Relaxed surfaces of Ba3Pt8K (R3m)

Miller indices refer to the conventional cell with roughly a = 5.6 Å, c = 27.4 Å. A slab's termination, or an adsorbate's site, needn't be the most stable one. Unless it was free, the lattice is the bulk crystal's, which may come from another functional.

A (0001) slab (6 Ba, 2 K and 16 Pt atoms), relaxed in r2SCAN with the first 12 atoms held:
24
Lattice="5.6102 0 0 -2.8051 4.8586 0 0 0 33.5879" pbc="T T F"
Pt 2.805 1.62 12.487
Ba 0 0 13.159
Pt -1.396 2.433 14.777
Pt 1.396 2.433 14.777
Pt 0 4.85 14.777
K 0 0 16.522
Pt 0 3.239 17.066
Ba 2.805 1.62 17.553
Pt 0 1.622 19.361
Pt -1.4 4.047 19.361
Pt 1.4 4.047 19.361
Ba 2.805 1.62 21.053
Pt 0 0 8.093
Ba 0 3.239 8.072
Pt 1.42 0.82 10.219
Pt 4.19 0.82 10.219
Pt 2.805 3.218 10.219
Ba 0 3.239 11.849
Pt 0 0 21.623
Ba 0 3.239 22.356
Pt 1.414 0.816 23.899
Pt 4.196 0.816 23.899
Pt 2.805 3.226 23.899
K 0 3.239 25.831

A (10-11) slab (9 Ba, 3 K and 24 Pt atoms), relaxed in r2SCAN with the first 12 atoms held:
36
Lattice="5.6102 0 0 -2.8051 9.3076 0 0 0 29.2383" pbc="T T F"
Pt 0 0.053 12.684
Ba 2.805 4.261 13.585
Pt 0 2.594 13.877
Pt -1.41 7.247 13.876
Pt 1.41 7.247 13.876
Ba 2.805 0.815 14.194
Pt 0 5.134 15.076
K 0 0.081 15.969
Pt 1.405 3.018 16.273
Pt 4.205 3.018 16.273
Pt 0 7.672 16.28
Ba 2.805 6.077 16.554
Pt 0.002 8.475 8.29
Ba 0 3.636 8.409
Pt 2.805 1.653 9.219
Pt -1.398 6.363 9.231
Pt 1.399 6.362 9.231
Ba 2.806 9.24 9.246
Pt 2.806 4.222 10.211
K 0 8.541 11.297
Pt 1.376 2.192 11.477
Pt 4.236 2.192 11.476
Pt 2.805 6.824 11.557
Ba 0 5.175 11.762
Pt 2.804 0.912 17.529
Ba 0 5.131 18.304
Pt 2.805 3.438 18.599
Pt -1.364 8.093 18.654
Pt 1.363 8.094 18.654
Ba 0 1.63 19.177
Pt 2.804 6.031 19.752
Pt 1.35 4.055 20.859
Pt 4.259 4.055 20.858
Pt 2.804 8.419 20.99
Ba 0 6.889 21.58
K 2.804 1.475 22.059

A (10-14) slab (9 Ba, 3 K and 24 Pt atoms), relaxed in r2SCAN with the first 16 atoms held:
36
Lattice="5.6102 0 0 0 11.2239 0 0 0 27.7065" pbc="T T F"
Pt 1.396 0.049 11.868
Pt 4.215 0.049 11.868
Pt 1.405 5.665 11.871
Pt 4.205 5.665 11.871
K 0 2.879 12.847
Ba 0 8.448 12.877
Pt 2.805 1.458 13.861
Pt 2.805 4.257 13.856
Pt 2.805 7.065 13.852
Pt 2.805 9.873 13.854
Ba 0 0.132 14.789
Ba 0 5.59 14.897
Pt 1.41 2.853 15.835
Pt 4.201 2.853 15.835
Pt 1.4 8.469 15.839
Pt 4.21 8.469 15.839
Pt 1.407 8.424 8.174
Pt 4.203 8.424 8.174
K 2.805 0.161 8.273
Ba 2.805 5.652 8.541
Pt 0 6.933 9.93
Pt 0 9.982 9.928
Pt 0 1.536 10.034
Pt 0 4.169 9.998
Ba 2.805 2.792 10.922
Ba 2.805 8.556 10.856
Ba 2.805 0.047 16.783
K 2.805 5.662 16.838
Pt 0 4.337 17.744
Pt 0 6.981 17.717
Pt 0 1.557 17.782
Pt 0 9.775 17.764
Ba 2.805 2.922 19.076
Ba 2.805 8.394 19.081
Pt 1.428 0.04 19.53
Pt 4.183 0.04 19.53
